Relaxed surfaces of Cr5O12 (Pbcn)

Miller indices refer to the conventional cell with roughly a = 12.3 Å, b = 8.4 Å, c = 8.4 Å. A slab's termination, or an adsorbate's site, needn't be the most stable one. Unless it was free, the lattice is the bulk crystal's, which may come from another functional.

A (112) slab (60 Cr and 144 O atoms), relaxed in r2SCAN+U:
204
Lattice="14.5593 0 0 -5.2939 15.8436 0 0 0 25.9148" pbc="T T F"
O 1.342 2.922 7.046
O -2.29 8.998 7.083
O 6.716 0.954 7.36
O 0.223 9.773 7.417
O 4.796 5.981 7.533
O 8.914 8.826 7.959
Cr -1.363 9.866 7.981
O -1.891 11.486 7.972
O -0.877 5.111 8.072
O 11.095 4.456 8.258
O 6.001 8.925 8.341
Cr 1.692 9.152 8.437
O 1.295 0.673 8.492
Cr 1.287 2.382 8.516
O 1.138 12.58 8.476
O 3.411 8.543 8.567
Cr 7.351 0.955 8.786
O 8.611 2.09 8.828
O 5.291 3.689 8.789
O 10.081 11.884 8.835
O 13.153 0.396 8.905
Cr 5.025 5.365 8.948
Cr 12.425 5.258 8.984
O 0.79 7.687 9.075
O 7.476 11.419 9.057
O 2.635 15.27 9.128
O -0.027 2.851 9.233
Cr 9.991 3.3 9.16
O 9.334 6.567 9.163
O 12.185 6.881 9.227
Cr -2.792 12.5 9.192
O -1.147 13.838 9.24
O 5.261 15.491 9.159
Cr 9.16 8.135 9.348
Cr 4.811 9.228 9.298
O 2.671 3.015 9.444
O 4.605 10.785 9.418
Cr -5.087 15.367 9.482
O -1.402 9.371 9.557
Cr 4.491 2.299 9.729
O 6.285 6.16 9.693
Cr 8.66 12.162 9.74
O 8.392 13.808 9.671
Cr 11.785 0.522 9.822
O 1.73 10.372 9.804
O 6.186 1.391 9.901
O 3.663 5.515 9.882
Cr 1.514 12.048 9.893
O 11.325 2.214 9.96
O -3.482 14.269 9.95
Cr 4.023 14.294 10.049
O 3.675 0.534 10.068
O 10.555 8.869 10.077
Cr -1.873 14.794 10.316
O 7.825 8.417 10.377
O 2.879 12.82 10.436
O 12.643 4.552 10.469
O 1.076 5.426 10.521
Cr 0.859 7.058 10.627
Cr -2.418 8.144 10.629
O 5.503 13.281 10.748
O 9.872 4.062 10.882
O 5.121 8.531 10.919
O -2.632 11.672 10.866
O 7.19 3.766 10.991
Cr 2.615 4.308 10.954
O 0.287 12.34 10.992
O 0.222 0.259 11.172
Cr 6.654 7.269 11.226
O 12.057 -0.001 11.255
O 8.809 11.698 11.328
O 4.203 3.12 11.431
O 2.058 7.727 11.351
O -0.588 7.498 11.484
Cr 11.635 3.368 11.613
O 3.811 15.216 11.647
Cr 8.365 4.439 11.754
O 8.116 6.056 11.826
O 11.169 6.876 11.816
O -1.45 14.315 11.828
O 1.396 3.113 11.918
O 1.175 14.689 12.018
O 5.869 10.945 12.065
O 13.315 2.632 12.221
Cr 5.742 12.578 12.24
O 5.487 5.977 12.288
O -2.128 9.4 12.309
Cr -2.51 11.077 12.386
O 2.898 5.389 12.549
O 10.695 2.009 12.646
Cr 0.005 13.256 12.647
O -4.599 13.85 12.59
Cr 2.488 15.431 12.647
Cr 4.991 9.368 12.732
O 3.214 10.32 12.685
Cr -4.846 15.458 12.706
O 7.569 1.216 12.823
O 9.38 8.759 12.777
O 0.641 9.775 12.774
O 4.786 0.927 12.867
Cr 0.092 3.354 12.884
O 6.719 8.426 12.907
Cr 4.541 2.451 13.031
O -0.153 4.878 13.048
O 7.179 13.222 13.008
O 11.623 4.589 13.092
O -1.302 11.874 13.141
O 4.518 12.889 13.138
Cr 4.185 6.191 13.209
O 10.684 11.328 13.23
Cr 8.907 12.281 13.182
O 8.497 3.796 13.269
Cr 11.41 6.218 13.268
O 3.938 7.799 13.324
Cr -0.666 8.392 13.268
O 1.734 0.416 13.366
Cr 1.848 10.572 13.529
O 1.466 12.249 13.606
O 8.411 15.672 13.627
O 5.877 3.173 13.694
Cr 8.156 9.071 13.675
O 8.029 10.704 13.85
O -1.836 6.96 13.897
O 3.236 2.692 13.996
O 0.789 7.334 14.087
O 2.729 14.773 14.099
O 5.782 15.593 14.088
Cr 10.827 1.366 14.161
Cr 7.557 2.437 14.302
O 10.087 6.433 14.267
O -0.074 14.151 14.431
O 0.43 2.685 14.484
O 5.089 9.95 14.587
O -2.719 13.922 14.564
O 4.411 5.546 14.743
O 7.135 5.806 14.659
Cr 7.244 14.38 14.689
O 12.002 2.039 14.924
O -0.948 9.309 14.922
Cr 2.017 1.497 14.961
O 9.32 1.743 15.033
O 1.97 9.977 15.049
O 8.777 13.118 14.996
O 8.395 8.368 15.167
Cr 1.757 13.505 15.286
Cr -1.521 14.59 15.288
O 3.556 0.379 15.394
O 6.549 1.253 15.446
O 11.019 8.829 15.479
O 6.073 13.232 15.538
Cr 1.212 6.855 15.599
O 0.958 5.271 15.847
O 3.343 12.78 15.838
Cr 9.875 7.355 15.866
O 0.97 0.29 16.033
O 7.867 3.591 15.954
O 13.006 4.414 16.014
O 2.821 7.38 15.965
Cr -2.175 9.6 16.022
Cr 7.407 5.283 16.093
O -2.391 11.277 16.111
Cr 0.141 3.506 16.185
O 5.506 7.84 16.244
Cr 5.238 9.487 16.175
O 7.613 15.489 16.222
Cr 4.425 6.281 16.433
O 0.741 12.278 16.357
O 1.961 2.79 16.47
O 9.293 10.864 16.497
Cr 9.088 12.421 16.617
Cr 4.738 13.514 16.567
O 4.659 2.954 16.682
O 0.486 7.81 16.675
Cr 2.131 9.149 16.723
O 1.713 14.768 16.688
Cr 9.201 2.506 16.755
O 8.637 6.158 16.756
O 11.263 6.379 16.787
O -1.452 13.962 16.84
O 4.564 15.082 16.752
Cr 6.767 0.548 16.931
O 6.422 10.229 16.858
Cr 14.167 0.44 16.966
O 6.039 5.409 17.01
O -0.658 2.116 17.126
O 10.581 3.715 17.087
Cr 11.841 4.85 17.129
O 3.817 9.765 17.079
O -4.073 13.106 17.347
Cr 3.346 3.423 17.399
O 3.338 5.132 17.423
O -1.799 9.068 17.439
Cr -2.354 12.497 17.478
O 7.897 12.724 17.574
O 8.096 1.349 17.657
O 5.51 0.694 17.842
O 1.23 10.163 17.943
Cr 0.702 11.783 17.934
O 4.984 12.822 17.956
O 9.102 15.668 18.382
O -0.884 11.876 18.498
O 12.476 4.851 18.555
O 1.629 12.651 18.832
O 3.291 2.883 18.868

A (101) slab (40 Cr and 96 O atoms), relaxed in r2SCAN+U:
136
Lattice="8.2127 0 0 0 14.5464 0 0 0 28.1313" pbc="T T F"
O 5.207 4.347 6.995
O 8.124 10.985 7.143
O 4.039 7.63 7.613
O 8.125 6.001 7.75
O 6.25 1.936 7.828
O 2.074 1.111 7.99
O 5.757 9.592 8.185
Cr 6.715 11.043 8.186
Cr 5.353 3.452 8.257
O 5.796 12.579 8.34
O 1.852 12.701 8.274
Cr 1.081 11.257 8.467
O 3.903 2.895 8.746
O 1.818 4.525 8.831
Cr 4.898 8.189 8.782
O 8.114 0.017 8.941
Cr 2.066 2.65 8.941
O 1.938 9.947 8.919
Cr 0.814 5.864 9.019
Cr 7.276 1.392 9.103
O 0.148 2.586 9.199
O 1.76 7.223 9.186
O 5.951 7.036 9.305
Cr 1.95 14.362 9.274
O 6.011 4.272 9.522
O 7.908 11.336 9.508
O 3.873 14.102 9.46
Cr 4.869 12.848 9.767
O 4.065 11.547 10.018
O 3.943 8.606 10.051
O 8.08 5.729 10.393
Cr 2.033 8.644 10.424
O 6.339 1.319 10.454
O 2.198 1.447 10.452
O 0.089 8.744 10.679
Cr 6.207 5.8 10.751
O 4.216 5.719 11.045
O 1.688 13.236 10.952
O 5.876 13.12 11.144
O 4.032 3.058 11.542
O 0.053 3.103 11.62
O 2.239 10.144 11.706
O 6.279 10.174 11.782
Cr 3.182 1.797 11.851
O 2.295 7.377 11.903
Cr 7.273 8.844 11.958
Cr 6.134 0.357 12.121
O 4.208 0.531 12.114
O 6.388 7.326 12.09
O 8.071 0.118 12.198
Cr 3.239 6.081 12.302
Cr 0.826 13.351 12.339
O 6.397 4.792 12.5
O 8.058 12.061 12.535
Cr 7.333 3.351 12.83
O 2.26 4.826 12.778
O 4.212 11.678 12.764
Cr 6.125 11.861 12.768
Cr 3.184 10.411 13.031
O 6.35 2.027 13.074
O 2.224 2.076 13.173
O 8.116 9.036 13.246
O 4.026 9.136 13.294
O 4.238 6.402 13.555
O 1.849 13.473 13.646
O 5.975 13.681 13.668
Cr 6.182 6.301 13.81
O 8.12 6.348 13.994
O 0.093 3.587 14.137
Cr 2.031 3.634 14.321
O 2.237 10.801 14.463
O 6.363 11.008 14.485
O 3.975 3.533 14.576
O 4.187 0.799 14.837
O 0.097 0.899 14.885
O 5.989 7.86 14.958
O 1.863 7.908 15.057
Cr 5.029 14.071 15.1
Cr 0.88 6.585 15.302
O 5.953 5.11 15.353
Cr 2.088 12.621 15.363
O 4 12.804 15.367
O 1.816 5.143 15.631
O 0.154 12.421 15.596
Cr 4.973 3.855 15.829
Cr 7.386 11.13 15.792
O 0.141 9.818 15.934
O 1.825 2.609 16.041
O 4.005 9.404 16.018
Cr 2.079 9.578 16.01
Cr 0.94 1.092 16.173
O 5.917 2.558 16.228
Cr 5.03 8.138 16.28
O 1.934 14.308 16.35
O 5.973 14.338 16.425
O 8.159 6.832 16.511
O 4.181 6.878 16.589
O 2.336 11.362 16.987
O 3.996 4.216 17.086
O 6.525 11.246 17.18
Cr 2.005 4.136 17.38
O 8.124 1.192 17.452
Cr 6.18 1.292 17.707
O 0.132 4.207 17.738
O 6.015 8.488 17.68
O 1.874 8.617 17.678
O 4.269 1.329 18.081
O 4.148 12.935 18.114
Cr 3.344 11.633 18.365
O 2.201 5.664 18.61
O 0.305 13.146 18.624
O 4.34 10.38 18.671
O 2.261 2.899 18.826
O 6.453 2.712 18.946
O 8.065 7.349 18.932
Cr 6.262 10.119 18.857
Cr 0.936 8.543 19.028
Cr 7.399 4.072 19.112
Cr 6.147 7.285 19.19
O 0.098 9.918 19.19
O 6.274 14.535 19.213
Cr 3.315 1.746 19.349
O 6.394 5.41 19.301
O 4.309 7.04 19.385
Cr 7.132 13.225 19.665
O 2.417 11.903 19.791
O 2.456 0.343 19.946
Cr 2.86 6.484 19.874
O 6.36 11.78 19.857
Cr 1.498 13.439 19.945
O 6.138 8.824 20.141
O 1.962 7.999 20.303
O 0.087 3.934 20.382
O 4.174 2.305 20.519
O 0.089 13.497 20.988
O 3.005 5.588 21.136

A (021) slab (60 Cr and 144 O atoms), relaxed in r2SCAN+U:
204
Lattice="12.0218 0 0 0 18.3233 0 0 0 26.1661" pbc="T T F"
O 10.898 1.041 7.238
O 9.201 5.792 7.237
O 7.135 10.203 7.238
O 8.831 14.953 7.236
Cr 7.444 5.771 7.423
Cr 10.589 14.934 7.422
O 9.192 2.844 7.906
O 6.566 4.331 7.905
O 8.84 12.006 7.906
O 11.466 13.494 7.905
O 6.812 7.302 8.118
O 11.221 16.464 8.118
O 4.634 2.614 8.201
O 1.376 11.776 8.201
Cr 9.97 1.566 8.398
O 11.034 7.449 8.382
Cr 8.063 10.728 8.398
O 6.999 16.611 8.382
Cr 10.09 6.135 8.7
Cr 7.943 15.297 8.7
O 8.87 0.341 8.799
O 2.829 4.599 8.802
O 9.163 9.502 8.799
O 3.182 13.76 8.802
Cr 5.836 3.199 8.996
Cr 0.175 12.361 8.996
Cr 6.989 0.071 9.132
O 0.946 9.154 9.14
Cr 11.044 9.232 9.132
O 5.065 18.315 9.14
O 10.941 4.802 9.156
O 5.126 9.101 9.168
O 7.092 13.963 9.156
O 0.885 18.263 9.168
O 6.872 1.968 9.374
O 11.161 11.13 9.374
Cr 5.993 7.76 9.543
Cr 0.017 16.922 9.542
O 11.068 2.054 9.737
O 6.965 11.215 9.737
O 9.056 6.471 9.82
O 8.977 15.633 9.82
O 2.896 1.536 9.919
O 1.153 6.182 9.92
O 3.115 10.698 9.919
O 4.858 15.344 9.919
Cr 1.014 1.699 9.982
O 5.058 6.525 10.005
Cr 4.997 10.861 9.982
O 0.953 15.686 10.005
Cr 2.057 4.918 10.134
Cr 3.954 14.079 10.133
Cr 3.942 0.279 10.345
Cr 2.069 9.441 10.345
O 5.362 3.905 10.406
O 0.649 13.066 10.406
O 0.933 3.558 10.519
O 5.078 12.72 10.519
O 2.918 8.161 10.614
O 3.093 17.322 10.614
Cr 10.985 3.742 10.787
O 6.962 8.089 10.797
Cr 7.048 12.904 10.787
O 11.07 17.251 10.797
O 10.847 8.572 10.853
O 7.186 17.733 10.852
O 9.031 3.822 11.033
O 9.002 12.984 11.033
O 3.122 5.235 11.404
O 2.889 14.397 11.404
Cr 4.992 5.358 11.634
Cr 1.018 14.52 11.633
O 4.781 0.666 11.735
O 0.973 1.037 11.73
O 1.23 9.828 11.735
O 5.038 10.199 11.73
O 8.973 1.024 11.845
O 9.06 10.186 11.845
O 11.185 5.371 11.867
O 7.007 5.57 11.937
O 6.848 14.533 11.867
O 11.026 14.732 11.937
Cr 9.954 8.973 12.196
Cr 8.079 18.134 12.196
Cr 8.086 4.245 12.335
Cr 9.947 13.407 12.335
O 11.061 2.649 12.454
O 6.971 11.811 12.454
O 8.996 7.685 12.607
O 9.036 16.846 12.607
O 3.01 2.618 12.677
O 5.062 7.062 12.704
Cr 7.072 7.411 12.699
O 3.001 11.779 12.677
O 0.949 16.224 12.704
Cr 10.961 16.572 12.699
O 0.857 7.249 12.791
O 5.154 16.411 12.791
O 7.185 2.968 12.881
O 10.847 12.13 12.881
Cr 12.002 1.439 12.991
Cr 6.03 10.6 12.991
Cr 0.019 5.883 13.175
Cr 5.991 15.044 13.175
O 4.837 4.353 13.285
O 1.174 13.515 13.285
O 11.165 0.072 13.375
O 6.868 9.234 13.375
O 6.96 0.259 13.462
O 9.012 4.703 13.489
Cr 1.061 9.072 13.467
O 11.072 9.421 13.462
O 9.021 13.865 13.489
Cr 4.95 18.234 13.467
O 2.985 8.798 13.559
O 3.025 17.96 13.559
O 0.96 4.672 13.713
O 5.05 13.834 13.712
Cr 3.936 3.076 13.831
Cr 2.075 12.238 13.831
Cr 3.943 7.51 13.971
Cr 2.068 16.672 13.971
O 5.015 1.751 14.229
O 0.996 10.913 14.229
O 0.837 1.95 14.299
O 3.049 6.297 14.321
O 5.174 11.112 14.299
O 2.962 15.458 14.321
O 11.049 6.284 14.436
O 7.241 6.655 14.431
O 6.983 15.446 14.436
O 10.792 15.817 14.431
Cr 7.029 1.963 14.532
Cr 11.003 11.125 14.533
O 8.9 2.086 14.762
O 9.133 11.248 14.762
O 2.991 3.499 15.134
O 3.02 12.661 15.134
O 4.836 7.911 15.314
O 1.175 17.073 15.314
Cr 1.037 3.579 15.379
O 0.951 8.394 15.369
Cr 4.974 12.741 15.379
O 5.059 17.555 15.369
O 11.089 3.763 15.647
O 8.929 8.322 15.552
O 6.944 12.925 15.647
O 9.103 17.484 15.552
O 6.66 3.416 15.76
Cr 8.08 7.042 15.821
O 11.373 12.578 15.76
Cr 9.953 16.204 15.821
Cr 9.965 2.404 16.033
Cr 8.068 11.565 16.033
O 6.964 0.797 16.161
O 10.869 1.139 16.246
Cr 11.008 5.622 16.184
O 9.126 5.785 16.247
O 11.069 9.958 16.161
O 7.164 10.301 16.247
Cr 7.025 14.784 16.184
O 8.907 14.946 16.247
O 2.965 0.85 16.346
O 3.045 10.011 16.346
O 0.954 5.268 16.429
O 5.057 14.429 16.429
Cr 12.004 8.723 16.624
Cr 6.028 17.884 16.623
O 5.15 5.353 16.792
O 0.861 14.515 16.792
O 1.08 2.519 17.01
Cr 5.033 7.251 17.034
O 6.956 7.329 17.026
O 11.137 7.382 16.998
O 4.93 11.681 17.01
Cr 0.978 16.412 17.034
O 6.896 16.543 16.998
O 11.076 16.49 17.026
Cr 6.186 4.122 17.17
Cr 11.847 13.283 17.17
O 9.193 2.722 17.364
O 3.152 6.98 17.368
O 8.839 11.885 17.364
O 2.859 16.142 17.367
Cr 1.931 1.186 17.466
Cr 4.079 10.348 17.466
Cr 2.052 5.755 17.768
O 5.023 9.034 17.784
Cr 3.959 14.917 17.768
O 0.988 18.195 17.784
O 5.21 0.019 18.048
O 7.388 4.708 17.965
O 0.801 9.18 18.049
O 10.646 13.869 17.965
O 5.455 2.99 18.261
O 2.829 4.477 18.26
O 0.556 12.151 18.261
O 3.181 13.639 18.26
Cr 4.578 1.55 18.743
Cr 1.433 10.711 18.744
O 2.82 1.53 18.929
O 1.124 6.28 18.928
O 3.19 10.691 18.93
O 4.886 15.442 18.928

A (211) slab (60 Cr and 144 O atoms), relaxed in r2SCAN+U:
204
Lattice="11.5984 0 0 -0.0323 16.7046 0 0 0 29.4952" pbc="T T F"
O 10.604 3.597 7.209
O 10.681 10.755 7.444
O 6.532 5.639 7.459
O 2.048 8.038 7.666
O 1.451 11.559 8.063
O 8.14 12.6 8.088
Cr 11.522 11.619 8.449
O 10.958 13.265 8.395
O 10.456 1.45 8.63
Cr 10.701 3.005 8.653
Cr 6.624 5.354 8.986
O 0.691 15.498 8.982
O 3.486 15.543 8.967
O 2.004 1.167 9.219
O 6.771 3.698 9.249
Cr 2.333 7.975 9.205
O 0.602 3.433 9.333
O 3.7 8.691 9.548
O 8.02 6.055 9.624
Cr 7.855 12.873 9.589
Cr 2.043 16.235 9.577
O 9.413 3.718 9.664
O 5.23 5.907 9.726
O 2.505 6.284 9.655
O 6.412 13.764 9.706
Cr 10.864 14.45 9.757
O 9.597 8.825 9.938
Cr 4.788 14.639 9.924
O 1.038 8.693 10.067
O 11.303 11.058 10.066
O 9.125 13.715 10.246
Cr 1.863 2.627 10.417
O 7.694 11.4 10.395
Cr 7.891 2.837 10.512
O 5.068 10.976 10.521
O 2.377 11.043 10.598
O 3.739 13.346 10.695
Cr 9.361 5.333 10.766
Cr 3.688 5.523 10.77
O 0.431 13.659 10.989
O 10.394 15.955 11.047
O 3.618 2.026 11.111
Cr 3.744 11.723 11.133
O 2.072 16.044 11.125
Cr 0.791 10.125 11.234
O 7.803 15.969 11.205
O 9.082 1.56 11.324
O 6.346 2.008 11.309
O 4.958 15.802 11.343
O 2.109 4.367 11.478
Cr 9.493 8.596 11.464
Cr 6.623 10.33 11.472
O 0.794 1.754 11.65
O 10.948 4.666 11.675
Cr 9.09 16.66 11.746
O 4.874 4.194 11.765
O 8.164 4.236 11.804
O 9.51 6.954 11.769
Cr 4.916 2.585 11.937
O 6.58 6.848 12.046
O 8.067 9.234 12.031
O 0.908 6.7 12.051
O 3.947 6.79 12.107
Cr 0.786 5.179 12.316
O 10.81 9.397 12.271
O 1.975 9.132 12.573
O 5.355 9.183 12.554
Cr 0.468 13.315 12.607
Cr 5.336 7.449 12.753
O 3.797 11.538 12.757
O 0.449 11.594 12.789
O 6.525 11.41 13.035
Cr 4.977 15.541 13.004
O 9.295 11.576 13.188
Cr 0.806 1.409 13.277
O 10.796 13.919 13.264
O 1.83 14.001 13.298
O 4.918 14.015 13.266
O 4.827 2.14 13.534
O 7.864 13.861 13.471
O 9.107 16.54 13.515
Cr 8.18 4.047 13.574
O 6.365 16.145 13.641
O 0.836 16.516 13.578
Cr 7.91 12.231 13.773
O 3.607 16.312 13.763
O 11.001 2.025 13.886
O 8.228 2.443 13.927
O 2.131 2.062 13.957
O 0.801 4.938 13.966
Cr 4.952 10.535 13.977
Cr 10.779 10.572 13.957
O 9.448 4.732 14.135
O 3.718 4.716 14.193
O 6.83 4.739 14.223
Cr 2.037 8.926 14.168
O 5.376 7.075 14.356
O 1.999 7.329 14.613
Cr 2.065 15.382 14.628
Cr 7.869 15.417 14.626
O 10.855 7.034 14.719
O 3.466 9.583 14.724
O 8.1 7.122 14.771
O 0.711 9.671 14.776
Cr 3.697 1.288 14.869
Cr 9.501 1.323 14.867
O 9.567 9.375 14.882
O 6.19 9.63 15.139
Cr 9.529 7.778 15.327
O 4.736 11.965 15.272
O 7.848 11.989 15.302
O 2.118 11.973 15.36
Cr 0.788 6.132 15.538
Cr 6.614 6.17 15.518
O 10.766 11.767 15.53
O 9.435 14.643 15.538
O 3.339 14.261 15.569
O 0.565 14.68 15.609
O 7.959 0.393 15.733
Cr 3.656 4.474 15.722
O 10.73 0.189 15.917
O 5.201 0.559 15.854
Cr 3.386 12.657 15.921
O 2.46 0.164 15.98
O 3.702 2.844 16.024
O 6.739 14.565 15.962
O 6.648 2.69 16.229
O 9.736 2.703 16.197
O 0.77 2.786 16.231
Cr 10.761 15.296 16.218
O 2.271 5.129 16.308
Cr 6.589 1.164 16.492
O 5.041 5.295 16.46
O 11.117 5.111 16.706
O 7.769 5.166 16.739
Cr 6.23 9.255 16.743
Cr 11.098 3.39 16.888
O 6.211 7.522 16.941
O 9.591 7.573 16.923
O 0.756 7.308 17.224
Cr 10.78 11.526 17.18
O 4.986 9.857 17.449
O 7.619 9.914 17.389
O 10.658 10.004 17.444
O 3.499 7.471 17.464
Cr 6.65 14.12 17.558
Cr 2.476 0.044 17.749
O 2.057 9.75 17.726
O 3.402 12.468 17.691
O 6.692 12.51 17.731
O 0.618 12.039 17.82
O 10.772 14.95 17.846
Cr 4.943 6.375 18.023
Cr 2.073 8.109 18.031
O 9.457 12.338 18.017
O 6.608 0.903 18.152
O 5.22 14.697 18.187
O 2.484 15.145 18.171
O 3.763 0.736 18.29
Cr 10.775 6.58 18.261
O 1.172 0.75 18.448
O 9.494 0.661 18.371
Cr 7.822 4.982 18.362
O 7.948 14.679 18.384
O 11.136 3.046 18.506
Cr 7.878 11.181 18.725
Cr 2.205 11.371 18.729
O 7.827 3.359 18.801
O 9.189 5.661 18.897
O 6.498 5.728 18.974
Cr 3.675 13.868 18.983
O 3.872 5.305 19.1
Cr 9.703 14.077 19.078
O 2.441 2.99 19.249
O 0.263 5.647 19.429
O 10.528 8.012 19.428
Cr 6.779 2.066 19.571
O 1.969 7.88 19.557
Cr 0.702 2.254 19.738
O 5.154 2.94 19.789
O 9.061 10.421 19.84
O 6.336 10.797 19.77
O 2.153 12.987 19.831
Cr 9.523 0.469 19.918
Cr 3.711 3.832 19.906
O 7.867 8.014 19.947
O 3.546 10.649 19.872
O 4.795 13.006 20.246
O 10.964 13.272 20.163
Cr 9.233 8.73 20.291
O 9.562 15.538 20.276
O 8.08 1.161 20.529
O 10.875 1.207 20.513
Cr 4.942 11.35 20.509
Cr 0.865 13.699 20.843
O 1.11 15.255 20.865
Cr 0.044 5.086 21.046
O 0.608 3.439 21.1
O 3.426 4.105 21.407
O 10.115 5.146 21.432
O 9.518 8.667 21.829
O 5.034 11.066 22.036
O 0.885 5.949 22.051
O 0.962 13.107 22.286

A (111) slab (40 Cr and 96 O atoms), relaxed in r2SCAN+U:
136
Lattice="11.5984 0 0 5.7831 13.3474 0 0 0 27.7656" pbc="T T F"
O 13.852 5.608 7.253
O 6.555 3.194 7.798
O 10.741 0.93 8.273
O 15.283 11.405 8.526
O 12.28 11.588 8.61
Cr 14.018 5.964 8.768
O 3.778 6.738 9.017
O 5.222 9.272 8.979
O 9.85 6.759 9.076
O 13.96 9.239 9.084
Cr 6.612 3.387 9.345
O 12.676 6.941 9.265
Cr 15.354 10.104 9.37
O 2.495 4.49 9.69
Cr 10.814 0.99 9.834
O 5.206 4.179 9.839
O 8.034 4.21 9.759
O 6.713 1.927 10.105
Cr 12.158 11.928 10.138
Cr 12.591 8.539 10.18
Cr 6.416 8.706 10.223
O 12.297 1.699 10.299
O 10.821 12.716 10.396
O 16.545 12.891 10.44
O 9.435 1.932 10.474
Cr 9.559 7.112 10.56
O 8.099 7.921 10.641
O 13.492 12.844 10.635
Cr 3.699 4.023 10.966
O 12.079 10.342 10.996
O 15.417 10.406 10.997
O 7.77 12.743 10.952
Cr 9.334 3.79 11.069
O 10.831 8.161 11.129
O 6.533 10.25 11.299
O 9.299 10.524 11.332
O 9.49 5.712 11.444
Cr 7.878 1.188 11.463
Cr 1.881 1.21 11.628
O 5.281 8.039 11.567
O 13.647 7.953 11.622
Cr 7.9 11.294 11.731
O 6.578 5.68 11.792
O 3.935 5.602 11.917
O 12.487 5.557 11.861
O 2.128 3.176 12.038
O 10.958 3.494 12.133
O 4.88 3.043 12.267
Cr 5.323 6.433 12.301
O 8.164 3.052 12.378
Cr 10.786 9.819 12.373
O 3.601 0.79 12.491
Cr 4.91 9.841 12.473
O 6.328 0.823 12.589
Cr 12.384 4.188 12.585
O 9.131 0.469 12.796
Cr 4.936 1.591 12.991
O 0.853 0.801 13.103
Cr 13.649 8.31 13.223
O 7.857 11.535 13.262
O 16.35 11.569 13.269
O 13.717 11.589 13.36
O 15.046 9.149 13.529
O 12.297 9.176 13.488
O 10.761 11.404 13.535
O 9.534 8.908 13.598
Cr 14.979 12.434 13.669
O 6.178 9.279 13.835
O 5.388 6.588 13.931
Cr 8.185 3.433 14.097
O 12.404 4.463 14.23
O 8.118 6.718 14.236
O 13.631 6.959 14.168
O 10.868 6.691 14.278
O 9.447 4.278 14.406
O 3.709 4.332 14.504
O 6.815 4.298 14.496
Cr 9.516 7.557 14.542
O 4.93 1.719 14.663
Cr 0.847 0.928 14.774
O 8.25 2.05 14.97
O 11.054 1.697 15.177
Cr 10.781 11.68 15.181
O 2.182 1.729 15.275
Cr 6.656 6.026 15.293
Cr 12.379 6.049 15.393
O 15 12.815 15.388
Cr 6.244 9.434 15.465
O 6.686 12.824 15.498
O 12.207 12.373 15.633
O 9.438 12.691 15.728
O 7.631 10.265 15.849
O 10.677 10.31 15.904
Cr 3.666 4.573 16.035
O 4.988 10.188 15.973
Cr 3.903 1.31 16.138
O 9.517 7.914 16.143
O 6.285 7.828 16.198
Cr 9.504 1.331 16.303
O 13.675 10.155 16.321
O 13.865 5.343 16.434
O 5.033 5.617 16.467
O 12.334 7.706 16.637
Cr 13.83 12.077 16.697
O 3.796 3.124 16.814
O 7.748 5.461 16.769
O 11.085 5.525 16.769
Cr 7.868 11.844 16.8
O 9.672 3.023 17.131
O 3.467 7.946 17.125
Cr 13.606 8.755 17.205
O 7.946 0.588 17.292
O 6.62 2.976 17.325
O 12.344 3.151 17.37
O 5.084 0.82 17.467
Cr 5.15 7.161 17.543
Cr 11.007 3.939 17.628
Cr 10.574 7.328 17.586
O 10.669 0.593 17.661
Cr 6.567 1.53 17.932
O 6.36 11.688 17.927
O 15.131 11.658 18.007
O 9.072 11.377 18.075
Cr 7.81 5.763 18.395
Cr 16.553 12.48 18.421
O 10.489 8.926 18.501
O 9.204 6.628 18.681
O 7.788 9.129 18.749
O 13.315 9.108 18.689
O 6.344 6.595 18.787
Cr 9.146 9.903 18.997
O 10.885 4.279 19.156
O 7.882 4.462 19.239
O 6.64 1.589 19.492
O 16.61 12.673 19.967
O 9.313 10.26 20.513
